Relaxed structures: Im-3m K(110) on I-42m NiSi3P4(102)

4 cells of K(110) on 1 of NiSi3P4(102), with [001] along [010]; the film is strained by −2.7% and −2.8% in the plane and +1.4% along its normal. The learned potential PET-MAD placed the film on the substrate, for up to three pairs of terminations. DFT then relaxed up to 6 Å on each side of the interface, with the rest of the substrate held and the rest of the film rigid, and the same atoms of each slab alone.

The interface (K16Ni13P52Si39), relaxed in r2SCAN+rVV10:
120
Lattice="5.1548 0 0 0 14.6 0 0 0 50.4" pbc="T T F"
P 1.194 1.849 7.015
P 1.347 5.435 7.598
P 1.139 9.335 7.687
P 1.273 12.862 7.768
Si 0.593 3.485 8.324
Ni 0.561 7.343 8.319
Si 0.567 0.312 8.403
Si 0.396 11.055 8.871
Ni 2.15 1.862 9.318
Si 2.522 5.512 9.438
Si 2.401 8.995 9.45
P 3.768 0.256 9.534
P 3.755 3.537 9.505
P 3.929 7.311 9.472
Si 2.579 12.913 9.564
P 3.577 10.94 9.779
Ni 0.059 11.024 11.244
P 1.27 1.906 11.337
Si 5.077 3.7 11.336
Si 5.069 0.112 11.379
P 1.344 5.462 11.442
Si 0.009 7.294 11.368
P 1.24 9.179 11.394
P 1.217 12.854 11.402
P 3.91 11.01 13.123
Si 2.577 1.87 13.2
P 3.823 3.772 13.185
Ni 2.577 5.52 13.2
P 3.823 7.268 13.215
Si 2.577 9.17 13.2
Si 2.577 12.82 13.2
P 3.91 0.03 13.276
P 1.332 5.53 14.948
Ni 0 0.04 15.025
P 1.245 1.788 15.04
Si 0 3.69 15.025
Si 0 7.34 15.025
Si 0 10.99 15.025
P 1.245 12.892 15.01
P 1.332 9.15 15.101
P 3.91 0.05 16.773
Si 2.577 1.86 16.85
Si 2.577 5.51 16.85
P 3.823 7.412 16.835
Ni 2.577 9.16 16.85
Si 2.577 12.81 16.85
P 3.91 3.67 16.926
P 3.823 10.908 16.865
P 1.332 9.17 18.598
Si 0 0.03 18.675
P 1.245 1.932 18.66
Ni 0 3.68 18.675
P 1.245 5.428 18.69
Si 0 7.33 18.675
Si 0 10.98 18.675
P 1.332 12.79 18.751
P 3.91 3.69 20.423
Si 2.577 1.85 20.5
Si 2.577 5.5 20.5
Si 2.577 9.15 20.5
P 3.823 11.052 20.485
Ni 2.577 12.8 20.5
P 3.823 14.548 20.515
P 3.91 7.31 20.576
P 1.332 12.81 22.248
Si 0 0.02 22.325
Si 0 3.67 22.325
P 1.245 5.572 22.31
Ni 0 7.32 22.325
P 1.245 9.068 22.34
Si 0 10.97 22.325
P 1.332 1.83 22.401
P 3.823 0.092 24.135
Ni 2.577 1.84 24.15
Si 2.577 5.49 24.15
P 3.91 7.33 24.073
Si 2.577 9.14 24.15
Si 2.577 12.79 24.15
P 3.823 3.588 24.165
P 3.91 10.95 24.226
P 1.382 1.862 25.921
Si 0.003 3.651 25.947
Si 0.062 0.008 25.97
Si 5.092 7.295 26.028
P 1.218 9.189 25.979
Ni 0.009 10.959 25.959
P 1.279 12.699 25.989
P 1.318 5.474 26.055
P 3.917 10.94 27.729
P 3.882 3.731 27.78
Si 2.536 9.122 27.835
Si 2.592 1.745 27.906
P 3.744 7.174 27.899
Si 2.553 12.757 27.867
P 3.982 14.557 27.865
Ni 2.384 5.341 27.96
Si 0.796 3.925 28.843
Ni 0.636 0.176 29.034
P 1.222 9.174 29.677
P 1.296 12.815 29.704
P 1.479 2.013 29.835
Si 5.014 11.016 29.779
Si 4.897 7.442 29.883
P 1.263 5.739 29.955
K 3.701 4.105 31.11
K 3.678 14.488 31.105
K 2.458 11.039 32.005
K 2.4 7.513 32.21
K 0.852 2.003 34.757
K 0.418 9.299 35.891
K 3.281 5.435 36.036
K 3.257 13.112 35.97
K 3.183 1.628 39.673
K 0.605 5.278 39.673
K 3.183 8.928 39.673
K 0.605 12.578 39.673
K 0.607 1.627 43.47
K 3.184 5.277 43.47
K 0.607 8.927 43.47
K 3.184 12.577 43.47

The strained slab of Im-3m K(110) alone (K16), relaxed in r2SCAN+rVV10:
16
Lattice="5.1548 0 0 0 14.6 0 0 0 25.6" pbc="T T F"
K 3.222 1.865 7.133
K 0.653 5.518 7.127
K 3.23 9.171 7.138
K 0.641 12.819 7.163
K 0.61 1.505 10.921
K 3.191 5.159 10.922
K 0.601 8.809 10.939
K 3.18 12.468 10.935
K 3.157 1.498 14.677
K 0.58 5.149 14.677
K 3.157 8.799 14.677
K 0.58 12.448 14.677
K 0.581 1.497 18.473
K 3.158 5.147 18.473
K 0.581 8.797 18.473
K 3.158 12.447 18.473
